Relaxed structures from a DFT study of C on As's site at the perfect screw dislocation in GaAs (F-43m)

They can include metastable forms and reference structures, such as a clean host or a free molecule. Learned potentials proposed many of the starting structures, and made any amorphous part.

Carriers that the clean core traps (288 As and 288 Ga atoms, charge +2), relaxed in r2SCAN:
576
Lattice="21.2493 -19.6576 2.0034 20.655 19.6576 -2.0062 0 0 16.0337" pbc="T T T"
Ga 30.107 10.233 -0.973
As 27.775 9.467 -0.76
Ga 13.835 6.887 -0.677
As 13.841 9.34 -0.747
As 25.467 6.182 -0.569
Ga 16.154 10.175 -0.6
Ga 23.123 10.258 -0.574
As 16.153 12.631 -0.563
Ga 25.429 13.558 -0.599
As 18.509 6.122 -0.509
Ga 20.819 6.962 -0.492
As 20.809 9.419 -0.536
As 23.114 12.718 -0.513
Ga 18.461 13.472 -0.478
Ga 18.537 3.669 -0.361
As 18.44 15.927 -0.327
Ga 20.738 16.782 -0.301
Ga 40.731 0.4 0.023
As 20.663 19.232 -0.03
Ga 5.789 0.484 0.109
Ga 29.999 0.557 0.298
As 25.701 -3.653 0.388
Ga 14.118 -2.955 0.385
As 5.687 2.925 0.387
Ga 35.981 3.607 0.432
Ga 28.015 -2.81 0.473
As 33.675 2.73 0.602
Ga 8.002 3.699 0.621
As 11.849 -3.881 0.693
As 8.007 6.166 0.736
As 30.405 -6.944 0.838
Ga 11.81 -6.297 0.774
Ga 31.289 6.955 0.906
As 10.334 9.402 0.983
As 31.291 9.413 0.982
As 9.458 -6.968 1.118
Ga 10.327 6.941 1.065
Ga 32.713 -6.148 1.2
As 28.942 6.255 1.215
Ga 12.665 10.172 1.21
As 32.698 -3.663 1.294
As 12.723 2.785 1.33
Ga 28.956 3.834 1.292
Ga 26.616 10.28 1.288
As 15.015 6.089 1.372
Ga 24.303 6.996 1.444
As 17.323 9.376 1.421
As 24.296 9.454 1.414
As 26.615 12.742 1.358
Ga 14.981 13.447 1.427
Ga 7.04 -2.766 1.523
Ga 15.026 3.631 1.52
As 21.99 6.155 1.519
Ga 17.328 6.919 1.473
Ga 19.635 10.214 1.469
As 19.624 12.67 1.521
Ga 21.933 13.512 1.515
As 4.739 -3.638 1.581
Ga 35.032 -2.927 1.582
As 26.667 2.907 1.576
As 10.708 -0.566 1.658
As 19.71 2.851 1.678
Ga 22.012 3.698 1.665
As 21.899 15.967 1.677
As 34.892 -0.482 1.903
Ga 12.941 0.37 1.917
Ga 26.61 0.439 1.898
As 17.501 -0.452 2.024
As 24.342 -0.394 1.983
Ga 2.283 0.439 2.001
Ga 19.793 0.402 1.971
Ga 37.218 0.373 2.004
As 6.956 -0.33 2.094
As 20.008 -16.807 2.296
Ga 22.309 -15.952 2.309
As 22.197 -3.688 2.29
Ga 17.567 -2.905 2.279
Ga 24.498 -2.836 2.328
As 19.922 -6.986 2.448
As 15.267 -3.75 2.405
As 37.17 2.813 2.39
Ga 4.533 3.733 2.408
As 22.285 -13.497 2.451
Ga 17.625 -12.745 2.497
Ga 24.595 -12.66 2.522
As 17.62 -10.285 2.55
Ga 19.932 -9.445 2.499
Ga 15.278 -6.206 2.544
Ga 22.232 -6.145 2.452
As 15.31 -13.585 2.596
As 24.594 -10.2 2.552
As 26.912 -6.9 2.608
As 29.268 -3.624 2.61
Ga 10.609 -2.913 2.612
Ga 26.907 -9.358 2.684
As 9.173 3.017 2.723
Ga 32.481 3.636 2.739
Ga 12.966 -9.477 2.762
As 12.968 -7.027 2.775
Ga 29.243 -6.095 2.787
As 32.478 6.101 2.837
Ga 30.033 0.607 2.906
Ga 30.112 10.249 3.038
Ga 9.073 0.611 3.066
As 11.52 6.109 3.136
As 33.919 -7.034 3.199
Ga 8.288 -6.099 3.186
Ga 11.521 3.642 3.231
As 30.132 3.012 3.252
Ga 13.838 6.916 3.335
Ga 27.783 7.011 3.274
As 13.83 9.377 3.265
As 27.783 9.467 3.266
As 8.312 -3.627 3.359
Ga 31.567 -2.914 3.361
As 25.468 6.188 3.443
Ga 16.15 10.187 3.408
Ga 23.12 10.25 3.434
As 16.143 12.644 3.445
Ga 25.426 13.549 3.402
As 18.502 6.111 3.499
Ga 20.813 6.954 3.514
As 20.806 9.412 3.471
As 23.112 12.708 3.493
Ga 18.454 13.481 3.532
As 36.22 -3.756 3.567
Ga 3.544 -2.833 3.643
As 16.215 2.81 3.583
Ga 18.525 3.654 3.648
Ga 25.491 3.732 3.564
Ga 38.52 -2.908 3.693
As 23.187 2.889 3.686
As 18.425 15.937 3.684
Ga 20.726 16.789 3.713
As 38.456 -0.455 3.948
As 27.914 -0.333 3.877
As 3.386 -0.393 3.99
As 20.96 -0.421 3.998
Ga 16.259 0.37 3.968
Ga 23.238 0.439 3.971
Ga 40.747 0.401 3.999
As 20.637 19.239 3.994
As 13.932 -0.481 4.068
Ga 5.653 0.441 4.073
Ga 33.901 0.368 4.054
As 23.481 -16.77 4.291
Ga 18.825 -16 4.33
As 18.737 -3.725 4.296
Ga 21.036 -2.873 4.267
As 31.669 -0.569 4.312
Ga 18.76 -6.181 4.447
As 25.694 -3.634 4.392
Ga 14.074 -2.927 4.391
As 5.708 2.91 4.397
As 18.802 -13.542 4.481
As 25.762 -13.47 4.532
Ga 21.113 -12.698 4.463
As 21.106 -10.238 4.505
Ga 23.42 -9.398 4.541
As 16.452 -7.02 4.533
As 23.413 -6.937 4.479
Ga 27.998 -2.769 4.452
Ga 35.984 3.632 4.457
Ga 14.146 -12.763 4.645
Ga 16.456 -9.477 4.57
Ga 25.727 -6.096 4.569
As 33.681 2.782 4.643
Ga 28.074 -12.651 4.703
As 14.146 -10.311 4.716
As 28.076 -10.197 4.709
As 11.741 -3.662 4.678
Ga 7.995 3.836 4.682
Ga 11.758 -6.147 4.775
As 7.986 6.258 4.759
Ga 30.402 -9.421 4.938
As 30.411 -6.966 4.852
Ga 31.285 6.938 4.906
As 10.338 9.414 4.993
As 31.288 9.4 4.984
As 9.449 -6.945 5.134
Ga 10.331 6.956 5.072
Ga 32.763 -6.299 5.199
As 28.963 6.162 5.236
As 32.806 -3.883 5.28
Ga 12.664 10.182 5.252
Ga 26.604 10.289 5.294
As 12.716 2.735 5.368
Ga 28.963 3.696 5.352
As 15.009 6.072 5.376
As 17.322 9.373 5.424
As 24.291 9.449 5.423
As 26.599 12.742 5.37
Ga 14.98 13.444 5.449
Ga 7.06 -2.809 5.497
Ga 15.023 3.607 5.537
As 21.985 6.156 5.527
Ga 17.324 6.913 5.48
Ga 24.296 6.991 5.454
Ga 19.635 10.213 5.475
As 19.629 12.672 5.524
Ga 21.94 13.516 5.52
As 4.746 -3.654 5.58
Ga 35.075 -2.957 5.589
As 26.646 2.923 5.586
Ga 9.037 0.559 5.672
As 19.709 2.851 5.683
Ga 22.011 3.702 5.668
As 21.911 15.974 5.677
As 35.141 -0.508 5.932
Ga 19.777 0.4 5.948
Ga 26.748 0.482 5.863
As 17.496 -0.46 5.971
As 6.831 -0.387 6.024
As 24.441 -0.377 5.986
Ga 2.275 0.439 6.047
Ga 37.381 0.376 6.017
Ga 12.845 0.329 6.132
As 20.008 -16.809 6.3
Ga 22.308 -15.96 6.312
As 22.212 -3.678 6.305
Ga 17.557 -2.91 6.272
Ga 24.515 -2.822 6.346
As 15.259 -3.76 6.386
As 37.196 2.81 6.392
Ga 4.529 3.731 6.39
As 22.287 -13.503 6.457
Ga 17.63 -12.734 6.508
Ga 24.597 -12.662 6.531
Ga 19.937 -9.438 6.511
As 19.929 -6.979 6.461
Ga 15.275 -6.215 6.539
Ga 22.24 -6.137 6.463
As 15.317 -13.568 6.616
As 17.625 -10.276 6.563
As 24.59 -10.205 6.56
As 26.901 -6.924 6.61
As 29.226 -3.65 6.59
Ga 12.961 -9.483 6.736
Ga 26.907 -9.383 6.686
As 12.958 -7.027 6.722
As 9.167 2.872 6.655
Ga 29.221 -6.109 6.784
Ga 10.607 -3.015 6.824
Ga 32.439 3.643 6.783
As 31.651 -0.591 6.904
As 32.461 6.106 6.852
Ga 30.107 10.233 7.044
As 10.692 -0.589 7.081
As 11.505 6.102 7.138
Ga 8.267 -6.107 7.206
Ga 31.565 -3.015 7.165
Ga 11.475 3.64 7.207
Ga 27.775 7.02 7.247
As 33.913 -7.024 7.268
As 30.128 2.872 7.338
Ga 13.835 6.887 7.34
As 13.842 9.341 7.269
As 27.775 9.467 7.257
As 8.269 -3.649 7.399
As 25.467 6.181 7.448
Ga 16.154 10.175 7.417
Ga 23.123 10.258 7.442
Ga 25.429 13.558 7.418
As 18.509 6.122 7.508
Ga 20.819 6.962 7.525
As 20.809 9.419 7.481
As 16.153 12.631 7.453
As 23.114 12.718 7.504
Ga 18.461 13.472 7.538
As 36.215 -3.76 7.605
Ga 3.56 -2.826 7.644
As 16.239 2.816 7.599
Ga 25.485 3.725 7.6
Ga 38.513 -2.911 7.717
As 23.178 2.889 7.691
Ga 18.537 3.669 7.656
As 18.44 15.927 7.689
Ga 20.738 16.782 7.716
Ga 33.806 0.328 7.854
Ga 23.229 0.437 7.943
As 38.451 -0.462 8.019
As 3.485 -0.381 8.002
As 20.934 -0.417 7.99
As 27.788 -0.389 7.966
Ga 16.423 0.379 7.972
Ga 40.73 0.4 8.039
As 20.663 19.233 7.986
As 14.183 -0.504 8.055
Ga 5.788 0.484 8.126
As 23.473 -16.767 8.303
Ga 18.837 -15.99 8.339
As 18.722 -3.718 8.301
Ga 21.023 -2.869 8.27
Ga 29.998 0.557 8.314
As 25.703 -3.652 8.405
Ga 14.118 -2.955 8.401
As 5.687 2.925 8.403
Ga 35.981 3.607 8.45
As 18.81 -13.537 8.488
As 25.764 -13.469 8.544
Ga 21.118 -12.696 8.468
As 21.109 -10.239 8.513
As 16.439 -7.013 8.543
As 23.413 -6.943 8.489
Ga 18.75 -6.177 8.454
Ga 28.018 -2.81 8.495
Ga 16.446 -9.473 8.58
Ga 23.421 -9.401 8.55
Ga 25.727 -6.108 8.577
As 33.674 2.733 8.622
Ga 8.001 3.699 8.638
Ga 14.132 -12.748 8.657
Ga 28.07 -12.629 8.747
As 14.125 -10.284 8.725
As 28.077 -10.178 8.734
As 11.849 -3.881 8.71
Ga 11.81 -6.297 8.791
As 8.007 6.165 8.753
Ga 30.409 -9.409 8.95
As 30.404 -6.944 8.856
Ga 31.289 6.956 8.923
As 10.334 9.402 9
As 31.291 9.414 8.999
As 9.458 -6.968 9.134
Ga 10.327 6.941 9.082
Ga 32.713 -6.149 9.217
As 28.942 6.255 9.231
Ga 12.665 10.172 9.227
As 32.698 -3.664 9.312
As 12.722 2.785 9.346
Ga 28.956 3.834 9.313
Ga 26.616 10.28 9.304
As 15.015 6.089 9.388
As 17.323 9.376 9.438
As 24.296 9.454 9.431
As 26.615 12.743 9.375
Ga 14.981 13.446 9.443
Ga 7.04 -2.767 9.539
Ga 15.026 3.631 9.537
As 21.99 6.155 9.536
Ga 17.328 6.919 9.489
Ga 24.303 6.996 9.461
Ga 19.635 10.214 9.486
As 19.624 12.671 9.538
Ga 21.933 13.512 9.532
As 4.739 -3.638 9.598
Ga 35.032 -2.927 9.6
As 26.667 2.906 9.593
As 10.708 -0.566 9.675
As 19.71 2.851 9.695
Ga 22.012 3.698 9.682
As 21.899 15.967 9.694
As 34.889 -0.481 9.921
Ga 12.94 0.37 9.934
Ga 26.61 0.438 9.919
As 17.501 -0.452 10.041
As 24.342 -0.394 9.999
Ga 2.283 0.439 10.018
Ga 19.793 0.402 9.988
Ga 37.216 0.372 10.021
As 6.956 -0.33 10.11
As 20.007 -16.807 10.313
Ga 22.308 -15.953 10.326
As 22.198 -3.688 10.306
Ga 17.567 -2.905 10.295
Ga 24.499 -2.836 10.345
As 15.267 -3.75 10.422
As 37.169 2.813 10.408
Ga 4.533 3.732 10.424
As 22.285 -13.497 10.467
Ga 17.625 -12.745 10.514
Ga 24.595 -12.66 10.539
Ga 19.932 -9.445 10.516
As 19.923 -6.986 10.464
Ga 22.232 -6.144 10.468
As 15.31 -13.586 10.613
As 17.62 -10.285 10.566
As 24.594 -10.2 10.569
As 26.912 -6.901 10.625
Ga 15.278 -6.206 10.561
As 29.271 -3.624 10.631
Ga 10.609 -2.913 10.629
Ga 26.907 -9.358 10.701
As 9.173 3.016 10.74
Ga 12.966 -9.477 10.779
As 12.968 -7.027 10.792
Ga 29.242 -6.095 10.804
Ga 32.481 3.639 10.761
Ga 30.036 0.605 10.923
As 32.478 6.103 10.854
Ga 9.073 0.611 11.083
Ga 30.112 10.249 11.055
As 33.92 -7.035 11.215
Ga 8.288 -6.099 11.202
Ga 11.52 3.642 11.248
As 11.52 6.109 11.153
As 30.133 3.01 11.271
Ga 27.783 7.011 11.29
As 13.83 9.376 11.282
As 27.783 9.467 11.282
As 8.312 -3.628 11.376
Ga 31.571 -2.913 11.38
Ga 13.838 6.916 11.352
Ga 16.15 10.187 11.425
Ga 25.425 13.549 11.419
As 18.501 6.111 11.515
As 25.468 6.188 11.459
Ga 20.813 6.954 11.531
As 20.806 9.412 11.488
Ga 23.12 10.251 11.451
As 16.143 12.644 11.462
As 23.112 12.708 11.51
Ga 18.454 13.481 11.549
As 36.221 -3.757 11.584
As 16.215 2.81 11.6
Ga 25.491 3.732 11.581
Ga 38.521 -2.908 11.709
Ga 3.543 -2.833 11.659
As 23.187 2.889 11.703
Ga 18.525 3.654 11.665
As 18.426 15.937 11.701
Ga 20.726 16.789 11.729
As 27.916 -0.33 11.897
As 38.457 -0.455 11.964
As 3.386 -0.393 12.007
As 20.96 -0.421 12.015
Ga 16.259 0.37 11.985
Ga 23.238 0.439 11.987
Ga 40.747 0.401 12.015
As 20.637 19.239 12.011
As 13.932 -0.481 12.084
Ga 5.653 0.441 12.089
Ga 33.905 0.368 12.074
As 23.481 -16.77 12.307
Ga 18.824 -16.001 12.347
As 18.737 -3.725 12.312
Ga 21.036 -2.873 12.284
As 31.672 -0.569 12.331
As 25.694 -3.634 12.409
Ga 14.074 -2.927 12.408
As 5.708 2.91 12.413
As 18.802 -13.543 12.497
As 25.761 -13.47 12.549
Ga 21.113 -12.698 12.48
As 21.106 -10.238 12.522
As 23.413 -6.938 12.496
Ga 18.76 -6.181 12.463
Ga 27.997 -2.767 12.468
Ga 35.984 3.632 12.476
Ga 16.457 -9.477 12.587
Ga 23.42 -9.399 12.558
As 16.452 -7.02 12.55
Ga 25.727 -6.096 12.586
Ga 14.147 -12.762 12.662
Ga 28.074 -12.651 12.72
As 14.146 -10.31 12.733
As 28.076 -10.198 12.726
As 11.741 -3.662 12.695
As 33.681 2.781 12.663
Ga 7.995 3.836 12.699
Ga 11.758 -6.147 12.791
As 7.986 6.258 12.776
As 30.413 -6.966 12.869
Ga 31.285 6.94 12.923
Ga 30.402 -9.421 12.955
As 10.338 9.414 13.011
As 31.288 9.401 13.001
Ga 10.331 6.956 13.089
As 9.449 -6.945 13.151
Ga 32.766 -6.301 13.216
As 32.809 -3.886 13.296
As 28.963 6.163 13.252
Ga 12.664 10.181 13.269
Ga 26.604 10.289 13.31
As 12.716 2.735 13.385
Ga 28.962 3.697 13.368
As 15.009 6.072 13.393
As 17.321 9.373 13.441
As 24.291 9.449 13.44
As 26.599 12.742 13.387
Ga 7.06 -2.809 13.513
As 21.985 6.156 13.544
Ga 17.324 6.913 13.497
Ga 24.297 6.991 13.471
Ga 19.635 10.213 13.492
As 19.629 12.672 13.541
Ga 14.98 13.443 13.467
Ga 21.94 13.516 13.537
As 4.745 -3.654 13.597
Ga 35.077 -2.959 13.606
As 26.645 2.923 13.603
Ga 15.023 3.607 13.553
Ga 9.038 0.559 13.689
As 19.709 2.85 13.7
Ga 22.011 3.701 13.685
As 21.912 15.974 13.694
Ga 26.746 0.482 13.881
As 17.496 -0.46 13.987
As 35.144 -0.509 13.951
As 6.831 -0.387 14.04
As 24.44 -0.377 14.003
Ga 19.776 0.4 13.965
Ga 37.383 0.374 14.033
Ga 12.845 0.329 14.149
Ga 2.276 0.439 14.064
As 20.008 -16.809 14.317
Ga 22.308 -15.96 14.328
As 22.211 -3.679 14.322
Ga 17.557 -2.91 14.289
As 15.259 -3.76 14.403
Ga 24.514 -2.823 14.362
As 37.197 2.808 14.409
Ga 4.529 3.731 14.407
As 22.287 -13.503 14.474
Ga 17.63 -12.734 14.525
Ga 24.597 -12.662 14.548
Ga 19.937 -9.438 14.527
As 19.929 -6.979 14.478
Ga 22.24 -6.138 14.48
As 15.318 -13.568 14.633
As 17.625 -10.276 14.58
As 24.59 -10.205 14.576
As 26.901 -6.924 14.627
Ga 15.275 -6.215 14.556
As 29.227 -3.65 14.604
Ga 26.907 -9.383 14.703
As 12.958 -7.027 14.739
As 9.167 2.872 14.672
Ga 12.961 -9.482 14.753
Ga 29.221 -6.108 14.8
Ga 10.607 -3.014 14.841
Ga 32.436 3.643 14.801
As 31.652 -0.594 14.925
As 32.461 6.106 14.869
As 10.692 -0.589 15.098
Ga 8.267 -6.106 15.223
Ga 31.567 -3.019 15.18
Ga 11.475 3.64 15.224
As 11.505 6.102 15.155
As 33.914 -7.025 15.285
Ga 27.775 7.02 15.264
As 8.269 -3.649 15.416
As 30.126 2.87 15.352
As 36.216 -3.761 15.621
As 16.239 2.815 15.616
Ga 25.485 3.726 15.617
Ga 38.514 -2.911 15.734
Ga 3.56 -2.825 15.661
As 23.178 2.889 15.708
Ga 33.807 0.324 15.871
As 38.453 -0.463 16.037
As 3.486 -0.38 16.019
As 20.933 -0.417 16.007
As 27.79 -0.388 15.981
Ga 16.423 0.379 15.989
Ga 23.228 0.437 15.96
As 14.183 -0.504 16.072
As 23.474 -16.766 16.32
As 18.722 -3.718 16.318
Ga 21.023 -2.869 16.287
Ga 18.837 -15.99 16.356
As 18.81 -13.537 16.505
Ga 21.118 -12.696 16.485
As 21.109 -10.239 16.53
As 23.412 -6.944 16.506
Ga 18.75 -6.177 16.471
As 25.764 -13.469 16.561
Ga 16.446 -9.473 16.597
Ga 23.421 -9.401 16.567
As 16.439 -7.013 16.56
Ga 25.726 -6.109 16.594
Ga 14.132 -12.748 16.674
As 14.125 -10.284 16.742
Ga 28.071 -12.628 16.763
As 28.077 -10.178 16.751
Ga 30.409 -9.408 16.967
